Relaxed point defects in GaSnSbO6 (P42nm)

Each is one defect in a periodic cell, named by the atoms that it adds and removes. Nearby atoms may have rearranged, and its site needn't be the most stable one. Unless it was free, the lattice is the bulk crystal's, which may come from another functional.

One interstitial Ga atom (Ga11O60Sb10Sn10, charge +3), loosely relaxed in r2SCAN:
91
Lattice="0 4.6563 9.2848 9.3125 4.6563 0 -4.6563 9.3125 0" pbc="T T T"
O -1.458 3.328 0.021
Ga 0.003 4.646 0.016
O 1.438 5.991 0.045
O 6.065 6.079 0.023
O -1.438 7.933 0.04
O 3.245 7.91 0.044
Ga 4.647 9.324 0.009
O 1.421 10.698 0.029
O 6.081 10.709 0.034
O 3.23 12.611 0.028
O 1.463 1.326 0.054
O 3.248 3.229 0.051
O 8.408 5.672 1.436
O 0.913 8.298 1.445
Sb 2.367 2.275 1.535
O 0.892 3.628 1.52
O 5.568 3.714 1.485
O 3.783 5.576 1.499
O -0.896 5.661 1.518
Sb 2.36 6.93 1.533
Sb -2.358 7.024 1.533
Sb 6.951 7.032 1.521
O -3.785 8.401 1.535
O 5.53 8.392 1.5
O -0.871 10.198 1.54
O 3.753 10.273 1.492
Sb 2.328 11.646 1.506
Sn 0.002 4.651 3.047
Sn 0.192 9.253 3.029
O 6.113 10.723 3.048
Sn 4.472 14.027 3.021
O 3.202 3.235 3.053
Sn 4.712 4.661 3.07
O 1.477 6.057 3.08
O 6.153 6.099 3.082
O 3.158 7.867 3.089
O 7.837 7.905 3.07
Sn 4.601 9.302 3.073
O 1.521 10.736 3.076
O 3.138 12.55 3.076
O -1.552 8.002 3.212
O -3.098 10.611 3.212
Ga 2.352 6.916 4.641
Ga 6.964 7.049 4.63
Ga -2.324 9.308 4.576
Ga 6.939 11.286 4.633
Ga 2.332 11.64 4.635
Ga -2.283 11.987 4.639
O 0.859 3.728 4.679
O 3.754 5.539 4.678
O -0.855 5.583 4.676
O 0.932 8.326 4.69
O 5.561 8.424 4.678
O -0.77 10.291 4.67
O 3.76 10.276 4.684
O 0.899 12.999 4.682
O 5.431 12.985 4.665
O 3.729 14.95 4.685
O -1.519 8.056 5.997
O -3.133 10.568 5.994
O 1.441 6.011 6.148
O 3.215 7.899 6.133
O 7.878 7.955 6.139
O 1.479 10.682 6.146
O 3.185 12.586 6.148
O 1.447 15.373 6.125
Sb 0.001 4.658 6.21
Sb 0.147 9.281 6.228
Sb 4.609 9.296 6.191
O 6.064 10.69 6.175
O -1.408 12.589 6.179
Sb 0.052 13.977 6.188
Sb 4.512 13.993 6.222
O -0.842 5.618 7.709
Sn 2.36 6.939 7.735
O 5.491 8.421 7.722
O -0.83 10.179 7.699
O 3.779 10.198 7.73
Sn -2.305 11.598 7.726
Sn 6.962 11.683 7.722
O -3.804 13.014 7.706
O 0.87 13.053 7.726
O 5.499 13.121 7.694
O -0.828 14.853 7.72
Sn 2.301 16.339 7.721
O 0.853 8.335 7.76
Sn 2.329 11.631 7.752
O 3.795 14.931 7.751
Ga 0.006 4.651 9.259
Ga 4.658 9.309 9.276
Ga 0.006 13.959 9.262

One interstitial Sb atom (Ga10O60Sb11Sn10, charge +5), loosely relaxed in r2SCAN:
91
Lattice="0 4.6563 9.2848 9.3125 4.6563 0 -4.6563 9.3125 0" pbc="T T T"
O 3.263 3.222 0.036
O -1.482 3.361 0.016
Ga 0.001 4.638 0.024
O 1.443 5.959 0.048
O 6.054 6.091 0.032
O -1.447 7.945 0.048
Ga 4.637 9.321 0.016
O 1.42 10.702 0.027
O 6.077 10.702 0.016
O 3.231 12.631 0.028
O 1.489 1.3 0.054
O 3.248 7.901 0.051
O 8.413 5.719 1.404
O 0.913 8.257 1.416
Sb 2.397 2.273 1.507
O 0.898 3.597 1.527
O 5.572 3.711 1.476
O 3.797 5.569 1.506
O -0.908 5.681 1.528
Sb 2.369 6.901 1.53
Sb -2.389 7.022 1.508
Sb 6.939 7.059 1.519
O 5.51 8.399 1.509
O 3.753 10.284 1.483
Sb 2.329 11.65 1.494
O -3.797 8.411 1.562
O -0.857 10.183 1.569
O 3.227 3.232 3.027
Sn 0.003 4.649 3.029
Sn 0.289 9.225 3.003
O 6.083 10.724 3.021
Sn 4.377 14.06 2.993
Sn 4.757 4.668 3.061
O 1.485 6.031 3.08
O 6.185 6.103 3.086
O 3.125 7.863 3.093
O 7.826 7.929 3.07
Sn 4.55 9.294 3.067
O 1.546 10.735 3.074
O 3.118 12.554 3.075
O -1.554 8.03 3.243
O -3.102 10.576 3.237
Ga 2.357 6.88 4.637
Ga 6.959 7.082 4.63
Sb -2.326 9.308 4.589
Ga 6.879 11.044 4.628
Ga 2.333 11.64 4.629
Ga -2.226 12.228 4.636
O 0.822 3.715 4.68
O 3.747 5.493 4.673
O -0.821 5.596 4.675
O 0.93 8.304 4.697
O 5.571 8.471 4.674
O -0.706 10.315 4.665
O 3.761 10.288 4.686
O 0.901 12.988 4.682
O 5.366 12.96 4.663
O 3.729 14.971 4.691
O -1.519 8.094 5.982
O -3.13 10.54 5.97
O 1.456 5.984 6.145
O 3.198 7.887 6.123
O 7.865 7.981 6.14
O 1.507 10.68 6.146
O 3.153 12.586 6.149
O 1.468 15.386 6.119
Sb -0.002 4.66 6.23
Sb 4.572 9.286 6.199
O 6.038 10.693 6.201
O -1.377 12.591 6.202
Sb 0.095 13.988 6.193
Sb 4.429 14.008 6.25
Sb 0.227 9.264 6.258
O -0.841 5.644 7.708
Sn 2.377 6.91 7.73
O 5.474 8.429 7.72
O -0.807 10.173 7.681
O 3.771 10.201 7.735
Sn -2.276 11.601 7.736
Sn 6.938 11.683 7.741
O -3.798 12.999 7.702
O 0.874 13.045 7.732
O 5.479 13.133 7.672
O -0.803 14.849 7.718
Sn 2.287 16.369 7.727
O 0.859 8.295 7.784
Sn 2.326 11.627 7.771
O 3.778 14.959 7.775
Ga 0.013 4.654 9.257
Ga 4.659 9.314 9.276
Ga 0.013 13.96 9.262

One interstitial Sb atom (Ga10O60Sb11Sn10, charge +3), loosely relaxed in r2SCAN:
91
Lattice="0 4.6563 9.2848 9.3125 4.6563 0 -4.6563 9.3125 0" pbc="T T T"
O 1.484 1.302 0.033
O 3.274 3.225 0.032
O -1.483 3.36 0.018
Ga -0.003 4.646 0.026
O 1.45 5.968 0.049
O 6.05 6.08 0.029
O -1.442 7.946 0.024
Ga 4.646 9.319 0.016
O 1.403 10.707 0.03
O 6.072 10.699 0.017
O 3.231 12.627 0.027
O 3.257 7.905 0.052
O 8.406 5.716 1.398
O 0.925 8.266 1.41
Sb 2.388 2.28 1.501
O 0.89 3.616 1.513
O 5.58 3.72 1.475
O 3.802 5.579 1.505
O -0.9 5.663 1.517
Sb 2.371 6.906 1.529
Sb -2.378 7.018 1.504
Sb 6.938 7.056 1.515
O 5.503 8.386 1.511
O 3.744 10.276 1.482
Sb 2.328 11.649 1.493
O -3.792 8.425 1.554
O -0.868 10.167 1.564
O 3.241 3.248 3.022
Sn 0.003 4.648 3.031
Sn 0.278 9.225 3.006
O 6.072 10.706 3.02
Sn 4.386 14.061 2.994
Sn 4.747 4.668 3.063
O 1.488 6.034 3.077
O 6.184 6.095 3.085
O 3.131 7.869 3.093
O 7.825 7.923 3.07
Sn 4.559 9.297 3.069
O 1.546 10.735 3.073
O 3.118 12.552 3.072
O -1.54 7.985 3.228
O -3.105 10.618 3.225
Ga 2.353 6.885 4.635
Ga 6.961 7.077 4.63
Sb -2.325 9.3 4.586
Ga 6.879 11.091 4.62
Ga 2.333 11.642 4.633
Ga -2.227 12.162 4.62
O 0.836 3.716 4.675
O 3.759 5.522 4.673
O -0.832 5.59 4.674
O 0.936 8.293 4.691
O 5.564 8.45 4.675
O -0.69 10.333 4.687
O 3.76 10.291 4.686
O 5.341 12.942 4.675
O 0.901 12.987 4.679
O 3.723 14.985 4.688
O -1.51 8.076 6.009
O -3.143 10.551 5.996
O 1.453 5.993 6.142
O 3.196 7.899 6.121
O 7.864 7.973 6.142
O 1.466 15.379 6.12
Sb 0.001 4.657 6.222
Sb 4.578 9.291 6.199
O 1.526 10.679 6.155
O 6.041 10.678 6.199
O -1.385 12.608 6.192
O 3.133 12.594 6.158
Sb 0.085 13.983 6.192
Sb 0.239 9.264 6.271
Sb 4.418 14.01 6.262
O -0.839 5.635 7.71
Sn 2.378 6.914 7.728
O 5.475 8.421 7.721
O -0.802 10.181 7.696
O 3.775 10.203 7.741
Sn -2.283 11.6 7.727
Sn 6.943 11.68 7.74
O -3.804 12.999 7.702
O 0.875 13.048 7.735
O 5.476 13.125 7.685
O -0.797 14.864 7.715
Sn 2.284 16.363 7.729
O 0.875 8.302 7.806
Sn 2.329 11.631 7.775
O 3.759 14.951 7.798
Ga 0.016 4.654 9.254
Ga 4.659 9.313 9.276
Ga 0.004 13.958 9.26

One interstitial Sb atom (Ga10O60Sb11Sn10, charge +1), loosely relaxed in r2SCAN:
91
Lattice="0 4.6563 9.2848 9.3125 4.6563 0 -4.6563 9.3125 0" pbc="T T T"
O 1.448 1.337 0.022
O 3.279 3.217 0.029
O 1.425 6.009 0.028
O -1.419 7.916 0.005
O 3.294 7.887 0.032
O 1.378 10.724 0.023
O 6.047 10.721 0.01
O 3.261 12.592 0.022
O -0.942 5.557 1.448
O 8.345 5.648 1.37
O 0.987 8.338 1.378
Sb 2.338 2.307 1.506
O 0.932 3.714 1.454
O 5.592 3.735 1.462
O 3.778 5.557 1.495
Sb 2.374 6.92 1.514
Sb -2.33 6.988 1.502
Sb 6.934 7.044 1.49
O 5.534 8.412 1.495
O 3.73 10.255 1.47
Sb 2.325 11.643 1.492
O -3.732 8.446 1.58
O -0.936 10.147 1.585
O 3.251 3.224 3.031
Sn -0.002 4.651 3.011
O 7.855 7.884 3.046
Sn 0.271 9.208 3.004
O 6.066 10.732 3.032
Sn 4.371 14.071 2.998
Sn 4.735 4.657 3.059
O 1.459 6.071 3.059
O 6.154 6.105 3.069
O -1.261 7.657 3.071
O 3.167 7.855 3.082
Sn 4.58 9.311 3.063
O 1.531 10.736 3.063
O -3.377 10.927 3.09
O 3.116 12.544 3.064
Sb -2.318 9.323 4.324
Ga 2.351 6.894 4.626
Ga 6.962 7.071 4.617
Ga 6.929 11.188 4.62
Ga 2.326 11.637 4.642
Ga -2.253 12.102 4.631
O 0.879 3.783 4.669
O -0.876 5.518 4.672
O 3.74 5.521 4.66
O 0.969 8.315 4.69
O 5.576 8.442 4.659
O 3.736 10.268 4.678
O -0.604 10.43 4.736
O 5.266 12.897 4.696
O 0.92 13.01 4.677
O 3.681 14.966 4.69
O -1.502 8.018 5.964
O -3.145 10.605 5.952
O 1.429 6.023 6.141
O 3.234 7.872 6.114
O 7.89 7.939 6.137
O 1.423 15.409 6.113
Sb 0.001 4.654 6.214
Sb 0.175 9.293 6.225
Sb 4.594 9.29 6.188
O 1.535 10.663 6.17
O 6.045 10.677 6.175
O -1.399 12.627 6.192
O 3.138 12.603 6.164
Sb 0.068 13.989 6.189
Sb 4.481 13.991 6.224
O -0.857 5.605 7.71
Sn 2.363 6.939 7.72
O 5.505 8.43 7.718
O -0.837 10.17 7.691
O 3.767 10.187 7.735
Sn -2.304 11.587 7.702
Sn 6.959 11.681 7.7
O -3.793 13.014 7.708
O 0.883 13.072 7.732
O 5.519 13.142 7.684
O -0.83 14.862 7.721
Sn 2.298 16.343 7.717
O 0.87 8.333 7.76
Sn 2.332 11.64 7.757
O 3.763 14.922 7.768
O -1.451 7.968 9.274
Ga 0 9.299 9.272
Ga 4.661 9.313 9.264
O 6.024 10.756 9.283
Ga -4.629 13.955 9.261
Ga -0.018 13.963 9.257
Ga 4.651 13.977 9.28

One interstitial Sb atom (Ga10O60Sb11Sn10, charge +4, atomic moments summing to 0.9 μB), loosely relaxed in r2SCAN:
91
Lattice="0 4.6563 9.2848 9.3125 4.6563 0 -4.6563 9.3125 0" pbc="T T T"
O 1.489 1.298 0.042
O 3.266 3.226 0.034
O -1.485 3.363 0.018
Ga 0 4.642 0.026
O 1.449 5.962 0.048
O 6.052 6.085 0.031
O -1.446 7.947 0.036
Ga 4.642 9.321 0.016
O 1.413 10.702 0.029
O 6.076 10.699 0.019
O 3.227 12.633 0.027
O 3.252 7.904 0.051
O 8.41 5.721 1.399
O 0.917 8.257 1.411
Sb 2.392 2.276 1.503
O 0.891 3.605 1.52
O 5.574 3.713 1.476
O 3.803 5.576 1.507
O -0.9 5.674 1.522
Sb 2.372 6.902 1.529
Sb -2.384 7.02 1.506
Sb 6.937 7.059 1.517
O 5.504 8.39 1.511
O 3.751 10.283 1.484
Sb 2.329 11.649 1.492
O -3.797 8.417 1.557
O -0.861 10.175 1.566
O 3.235 3.238 3.023
Sn 0.003 4.649 3.031
Sn 0.286 9.224 3.002
O 6.079 10.716 3.022
Sn 4.378 14.06 2.991
Sn 4.752 4.667 3.063
O 1.49 6.03 3.078
O 6.186 6.096 3.087
O 3.126 7.869 3.094
O 7.824 7.928 3.07
Sn 4.557 9.298 3.069
O 1.549 10.733 3.074
O 3.112 12.555 3.074
O -1.546 8.008 3.233
O -3.106 10.597 3.226
Ga 2.355 6.882 4.636
Ga 6.962 7.08 4.63
Sb -2.325 9.307 4.579
Ga 6.88 11.072 4.628
Ga 2.332 11.64 4.634
Ga -2.224 12.197 4.63
O 0.825 3.71 4.678
O 3.748 5.5 4.674
O -0.822 5.598 4.676
O 0.931 8.296 4.694
O 5.571 8.465 4.675
O -0.699 10.32 4.675
O 3.762 10.292 4.686
O 0.9 12.985 4.681
O 5.358 12.954 4.669
O 3.729 14.979 4.689
O -1.519 8.083 5.988
O -3.133 10.547 5.977
O 1.457 5.985 6.144
O 3.198 7.893 6.12
O 7.862 7.98 6.142
O 1.466 15.382 6.117
Sb 0 4.659 6.226
Sb 4.576 9.291 6.199
O 1.515 10.678 6.151
O 6.037 10.688 6.204
O -1.378 12.596 6.201
O 3.144 12.59 6.154
Sb 0.09 13.984 6.194
Sb 0.235 9.262 6.268
Sb 4.42 14.01 6.26
O -0.838 5.642 7.709
Sn 2.378 6.912 7.729
O 5.472 8.423 7.72
O -0.807 10.174 7.689
O 3.772 10.202 7.738
Sn -2.282 11.599 7.735
Sn 6.941 11.682 7.743
O -3.804 12.996 7.701
O 0.876 13.046 7.734
O 5.481 13.133 7.679
O -0.797 14.86 7.715
Sn 2.285 16.366 7.728
O 0.864 8.293 7.795
Sn 2.327 11.629 7.772
O 3.77 14.959 7.788
Ga 0.015 4.653 9.255
Ga 4.658 9.313 9.276
Ga 0.007 13.96 9.261

One interstitial Sn atom (Ga10O60Sb10Sn11, charge +4), loosely relaxed in r2SCAN:
91
Lattice="0 4.6563 9.2848 9.3125 4.6563 0 -4.6563 9.3125 0" pbc="T T T"
O 3.261 3.222 0.045
O -1.475 3.35 0.017
Ga 0.001 4.644 0.019
O 1.444 5.973 0.048
O 6.056 6.089 0.024
O -1.445 7.938 0.041
Ga 4.644 9.322 0.012
O 1.414 10.701 0.029
O 6.079 10.705 0.026
O 3.231 12.622 0.028
O 1.481 1.309 0.053
O 3.253 7.904 0.05
O 8.403 5.7 1.406
O 0.924 8.276 1.417
Sb 2.378 2.278 1.52
O 0.895 3.62 1.515
O 5.571 3.711 1.478
O 3.796 5.573 1.505
O -0.901 5.664 1.514
Sb 2.371 6.91 1.53
Sb -2.369 7.018 1.519
Sb 6.94 7.051 1.517
O 5.515 8.395 1.507
O 3.754 10.282 1.486
Sb 2.329 11.647 1.495
O -3.787 8.412 1.562
O -0.87 10.181 1.569
O 3.22 3.239 3.037
Sn 0.002 4.65 3.033
Sn 0.273 9.229 3.01
O 6.093 10.717 3.03
Sn 4.392 14.052 3
Sn 4.741 4.663 3.066
O 1.482 6.044 3.078
O 6.173 6.1 3.083
O 3.139 7.865 3.093
O 7.831 7.918 3.066
Sn 4.57 9.299 3.07
O 1.554 10.727 3.072
O 3.107 12.56 3.072
O -1.515 7.962 3.197
O -3.139 10.648 3.193
Ga 2.356 6.888 4.641
Ga 6.96 7.073 4.629
Sn -2.326 9.309 4.557
Ga 6.904 11.134 4.63
Ga 2.332 11.639 4.638
Ga -2.251 12.141 4.639
O 0.835 3.73 4.68
O 3.752 5.512 4.676
O -0.834 5.582 4.676
O 0.938 8.303 4.695
O 5.565 8.451 4.677
O -0.666 10.328 4.673
O 3.764 10.288 4.686
O 5.326 12.948 4.669
O 0.897 12.988 4.683
O 3.723 14.973 4.689
O -1.492 8.04 6.009
O -3.16 10.591 6.001
O 3.204 7.894 6.126
O 7.87 7.97 6.142
O 1.459 15.378 6.12
Sb -0.002 4.66 6.224
O 1.45 5.996 6.15
Sb 4.585 9.292 6.197
O 1.516 10.668 6.155
O 6.049 10.685 6.194
O -1.39 12.596 6.198
O 3.144 12.6 6.157
Sb 0.078 13.982 6.194
Sb 4.445 14.008 6.245
Sb 0.211 9.265 6.252
O -0.842 5.628 7.714
Sn 2.373 6.922 7.734
O 5.476 8.421 7.721
O -0.816 10.172 7.683
O 3.778 10.203 7.735
Sn -2.295 11.596 7.73
Sn 6.953 11.685 7.73
O -3.802 13.008 7.707
O 0.869 13.045 7.733
O 5.488 13.132 7.676
O -0.809 14.856 7.718
Sn 2.289 16.357 7.725
O 0.865 8.313 7.783
Sn 2.328 11.63 7.768
O 3.776 14.946 7.775
Ga 0.015 4.651 9.258
Ga 4.659 9.313 9.277
Ga 0.003 13.959 9.262

One interstitial Sn atom (Ga10O60Sb10Sn11, charge +2), loosely relaxed in r2SCAN:
91
Lattice="0 4.6563 9.2848 9.3125 4.6563 0 -4.6563 9.3125 0" pbc="T T T"
O 1.469 1.314 0.04
O 3.273 3.222 0.04
O -1.467 3.342 0.021
Ga 0 4.646 0.024
O 1.437 5.985 0.049
O 6.038 6.089 0.024
O -1.431 7.936 0.027
O 3.273 7.894 0.048
Ga 4.648 9.322 0.014
O 1.4 10.711 0.03
O 6.065 10.708 0.027
O 3.237 12.616 0.027
O 8.383 5.688 1.399
O 0.947 8.291 1.41
Sb 2.376 2.279 1.517
O 0.899 3.634 1.511
O 5.584 3.725 1.477
O 3.786 5.563 1.503
O -0.905 5.651 1.513
Sb 2.374 6.913 1.529
Sb -2.367 7.02 1.518
Sb 6.937 7.049 1.514
O -3.789 8.419 1.548
O 5.522 8.401 1.507
O 3.74 10.267 1.487
Sb 2.328 11.646 1.496
O -0.872 10.174 1.557
O 3.235 3.24 3.039
Sn 0 4.65 3.035
Sn 0.266 9.23 3.009
O 6.085 10.714 3.04
Sn 4.397 14.052 2.998
Sn 4.735 4.663 3.068
O 1.477 6.051 3.076
O 6.155 6.108 3.083
O 3.162 7.854 3.091
O 7.838 7.906 3.067
Sn 4.578 9.302 3.073
O 1.54 10.738 3.072
O 3.119 12.547 3.072
O -1.502 7.962 3.187
O -3.149 10.652 3.184
Sn -2.327 9.31 4.548
Ga 2.356 6.891 4.636
Ga 6.961 7.071 4.627
Ga 6.891 11.158 4.647
Ga 2.332 11.639 4.639
Ga -2.236 12.119 4.644
O 0.856 3.74 4.674
O 3.747 5.518 4.675
O -0.856 5.57 4.675
O 0.959 8.302 4.684
O 5.57 8.444 4.677
O -0.668 10.345 4.674
O 3.745 10.272 4.686
O 5.327 12.929 4.661
O 0.916 13.002 4.681
O 3.7 14.972 4.681
O -1.501 8.02 6.003
O -3.155 10.608 5.997
O 1.439 6.009 6.147
O 3.215 7.882 6.125
O 7.878 7.956 6.143
O 1.446 15.393 6.121
Sb 0 4.658 6.221
Sb 4.585 9.288 6.2
O 1.508 10.685 6.159
O 6.029 10.677 6.206
O -1.375 12.607 6.202
O 3.154 12.583 6.16
Sb 0.078 13.986 6.195
Sb 4.445 14.01 6.247
Sb 0.212 9.263 6.254
O -0.85 5.62 7.716
Sn 2.371 6.922 7.734
O 5.487 8.423 7.726
O -0.822 10.167 7.702
O 3.76 10.185 7.743
Sn -2.294 11.593 7.727
Sn 6.952 11.685 7.732
O -3.796 13.012 7.707
O 0.89 13.065 7.738
O 5.5 13.141 7.69
O -0.812 14.86 7.722
Sn 2.29 16.355 7.727
O 0.884 8.321 7.799
Sn 2.33 11.631 7.77
O 3.751 14.932 7.793
Ga 0.015 4.65 9.256
Ga 4.658 9.31 9.277
Ga 0.001 13.96 9.262

One interstitial Sn atom (Ga10O60Sb10Sn11, charge +3, atomic moments summing to 0.9 μB), loosely relaxed in r2SCAN:
91
Lattice="0 4.6563 9.2848 9.3125 4.6563 0 -4.6563 9.3125 0" pbc="T T T"
O 1.473 1.314 0.046
O 3.27 3.22 0.042
O -1.469 3.345 0.019
Ga 0 4.646 0.022
O 1.439 5.982 0.048
O 6.045 6.091 0.024
O -1.437 7.934 0.034
O 3.265 7.896 0.049
Ga 4.646 9.321 0.013
O 1.403 10.709 0.03
O 6.069 10.709 0.026
O 3.237 12.615 0.027
O 8.391 5.692 1.402
O 0.937 8.286 1.413
Sb 2.377 2.279 1.518
O 0.899 3.629 1.513
O 5.582 3.723 1.477
O 3.79 5.567 1.505
O -0.905 5.656 1.513
Sb 2.372 6.912 1.53
Sb -2.369 7.019 1.518
Sb 6.938 7.05 1.515
O 5.519 8.399 1.508
O 3.743 10.27 1.486
Sb 2.328 11.647 1.496
O -3.785 8.419 1.556
O -0.874 10.174 1.564
O 3.231 3.238 3.036
Sn 0.001 4.65 3.034
Sn 0.27 9.23 3.01
O 6.086 10.717 3.034
Sn 4.392 14.053 2.999
Sn 4.739 4.663 3.067
O 1.476 6.051 3.077
O 6.165 6.104 3.083
O 3.15 7.859 3.092
O 7.838 7.909 3.066
Sn 4.574 9.301 3.072
O 1.542 10.738 3.072
O 3.118 12.549 3.072
O -1.508 7.959 3.194
O -3.144 10.653 3.19
Ga 2.356 6.89 4.638
Ga 6.961 7.072 4.629
Sn -2.326 9.31 4.552
Ga 6.897 11.148 4.637
Ga 2.332 11.639 4.639
Ga -2.241 12.128 4.638
O 0.85 3.738 4.677
O 3.749 5.514 4.675
O -0.848 5.572 4.676
O 0.95 8.305 4.691
O 5.569 8.448 4.676
O -0.669 10.338 4.674
O 3.751 10.278 4.687
O 5.328 12.938 4.666
O 0.909 12.997 4.682
O 3.71 14.97 4.686
O -1.495 8.03 6.007
O -3.16 10.598 6
O 1.442 6.006 6.148
O 3.213 7.885 6.126
O 7.877 7.96 6.143
O 1.449 15.389 6.12
Sb 0 4.659 6.222
Sb 4.586 9.29 6.198
O 1.509 10.68 6.157
O 6.038 10.683 6.2
O -1.382 12.599 6.198
O 3.152 12.588 6.159
Sb 0.077 13.983 6.194
Sb 4.445 14.007 6.247
Sb 0.21 9.266 6.253
O -0.847 5.622 7.715
Sn 2.372 6.923 7.734
O 5.485 8.425 7.723
O -0.821 10.169 7.694
O 3.766 10.19 7.739
Sn -2.295 11.595 7.727
Sn 6.952 11.684 7.732
O -3.797 13.011 7.708
O 0.882 13.058 7.735
O 5.495 13.138 7.684
O -0.813 14.856 7.72
Sn 2.289 16.356 7.727
O 0.877 8.32 7.791
Sn 2.329 11.631 7.769
O 3.76 14.934 7.784
Ga 0.015 4.65 9.257
Ga 4.659 9.312 9.276
Ga 0.002 13.96 9.262

O in place of one Ga atom (Ga9O61Sb10Sn10, charge +1, atomic moments summing to 1.8 μB), loosely relaxed in r2SCAN:
90
Lattice="0 4.6563 9.2848 9.3125 4.6563 0 -4.6563 9.3125 0" pbc="T T T"
O 3.234 3.228 0.04
Ga 4.641 4.66 0.006
O 1.405 6.071 0.05
O 3.246 7.928 0.05
Ga -0.011 9.312 0.003
Ga 4.608 9.384 0.006
O 1.405 10.735 0.042
O 1.379 1.422 0.064
O -1.414 3.24 0.054
O 6.065 6.079 0.06
O -1.383 7.885 0.058
O 6.07 10.717 0.055
O 3.205 12.596 0.069
O 8.979 5.038 0.34
O 8.451 5.545 1.439
O 0.933 3.729 1.494
O 5.546 3.742 1.508
O -0.914 5.541 1.496
O 3.733 5.589 1.503
Sb 2.326 7 1.545
Sb 6.862 7.111 1.525
O 0.929 8.409 1.503
O 5.508 8.463 1.509
O -0.921 10.228 1.512
O 3.717 10.269 1.525
Sb 2.334 2.32 1.559
Sb -2.294 6.954 1.569
Sb 2.303 11.659 1.556
O -3.64 8.309 1.655
O 6.137 6.089 3.043
O 7.882 7.82 3.045
O 3.2 3.196 3.098
Sn 0.03 4.641 3.072
Sn 4.636 4.658 3.089
O 1.455 6.113 3.086
O -1.385 7.811 3.122
O 3.204 7.878 3.092
Sn 0.009 9.308 3.093
Sn 4.616 9.36 3.123
O 6.147 10.71 3.126
O -3.229 10.755 3.088
O 1.443 10.781 3.105
O 3.19 12.558 3.092
Sn 4.77 13.849 3.163
Ga 2.334 6.992 4.641
Ga 6.993 6.958 4.631
O 0.933 3.714 4.66
O -0.905 5.539 4.67
O 3.742 5.591 4.685
Ga -2.278 6.937 4.661
O 0.936 8.403 4.698
O 5.562 8.383 4.682
O -0.93 10.231 4.683
O 3.71 10.257 4.716
Ga -2.328 11.636 4.657
Ga 2.305 11.666 4.662
O 0.924 13.07 4.684
O 3.762 14.86 4.661
O 5.619 12.997 4.774
O 1.41 6.056 6.127
O -1.401 7.91 6.144
O 7.911 7.881 6.115
O 6.048 10.714 6.147
O -1.381 12.551 6.142
O 1.414 15.382 6.144
Sb 0.019 4.627 6.181
O 3.243 7.904 6.155
Sb -0.004 9.321 6.19
Sb 4.644 9.309 6.196
O -3.238 10.7 6.152
O 1.391 10.737 6.159
O 3.242 12.577 6.16
Sb 0 13.979 6.194
Sb 4.651 13.977 6.212
O 8.338 10.231 7.567
O -3.752 13.056 7.636
Sn 2.3 6.968 7.722
O 0.873 8.435 7.732
O 5.523 8.447 7.741
O -0.889 10.181 7.74
O 3.773 10.197 7.746
Sn -2.321 11.65 7.738
Sn 2.323 11.651 7.739
Sn 6.95 11.674 7.715
O 0.881 13.107 7.74
O -0.893 14.846 7.738
O 3.769 14.88 7.736
Sn 2.328 16.336 7.73
O 5.511 13.108 7.767
Ga 0.018 9.314 9.277

O in place of one Ga atom (Ga9O61Sb10Sn10, charge -1), loosely relaxed in r2SCAN:
90
Lattice="0 4.6563 9.2848 9.3125 4.6563 0 -4.6563 9.3125 0" pbc="T T T"
O 3.192 3.198 0.047
O -1.439 3.299 0.025
Ga 4.665 4.649 0.004
Ga -0.014 4.686 0.001
O 1.411 6.059 0.049
O 3.241 7.911 0.043
Ga -0.018 9.3 0.008
O 1.357 10.674 0.032
O 6.105 6.048 0.079
O -1.37 7.877 0.063
O 6.097 10.672 0.052
O 3.17 12.54 0.078
O 1.338 1.399 0.162
O -0.104 0.891 0.277
O 0.916 3.727 1.518
O 5.496 3.697 1.506
O -0.908 5.564 1.51
O 3.733 5.577 1.499
Sb 2.328 6.993 1.546
Sb 6.947 7.088 1.528
O 0.921 8.388 1.516
O 5.517 8.395 1.505
O -0.948 10.235 1.521
O 3.716 10.214 1.516
Sb 2.306 11.63 1.516
Sb 2.353 2.365 1.637
O 8.617 5.81 1.567
Sb -2.321 6.968 1.562
O -3.664 8.3 1.599
O 6.181 6.069 3.045
O 3.211 3.246 3.143
Sn 0.002 4.661 3.103
Sn 4.676 4.676 3.09
O 1.462 6.101 3.088
O -1.389 7.807 3.12
O 3.206 7.858 3.095
O 7.827 7.895 3.093
Sn -0.002 9.3 3.095
Sn 4.637 9.328 3.103
O -3.179 10.747 3.128
O 6.153 10.686 3.118
O 1.438 10.762 3.083
O 3.164 12.551 3.07
Sn 4.753 13.847 3.085
Ga 7 6.947 4.65
Ga 2.316 6.986 4.645
Ga 2.312 11.653 4.629
O 3.769 14.844 4.643
O 0.926 3.719 4.672
O -0.903 5.554 4.683
O 3.755 5.604 4.686
Ga -2.289 6.936 4.655
O 0.929 8.405 4.703
O 5.544 8.356 4.69
O 3.7 10.23 4.688
O -0.91 10.25 4.68
Ga -2.341 11.636 4.682
O 5.602 12.993 4.721
O 0.928 13.066 4.688
O 1.399 6.072 6.129
O 7.91 7.835 6.108
O -1.428 7.947 6.133
O 1.406 10.719 6.149
O 5.984 10.743 6.117
O -1.37 12.543 6.136
O 3.24 12.558 6.139
Sb -0.003 4.614 6.22
O 3.229 7.914 6.154
Sb -0.019 9.329 6.194
Sb 4.641 9.309 6.189
O -3.222 10.67 6.153
Sb -0.007 13.973 6.198
Sb 4.664 13.953 6.186
O 1.405 15.365 6.167
O 8.264 10.165 7.509
O -3.731 13.084 7.647
Sn 2.287 6.975 7.703
O 0.853 8.424 7.748
O 5.497 8.422 7.733
O -0.874 10.222 7.734
Sn 2.324 11.649 7.726
Sn 6.978 11.623 7.7
Sn -2.359 11.679 7.745
O 0.864 13.084 7.733
O 5.51 13.054 7.742
O -0.936 14.83 7.745
O 3.774 14.833 7.721
O 3.763 10.183 7.753
Sn 2.356 16.332 7.752
Ga 4.642 14.004 9.276
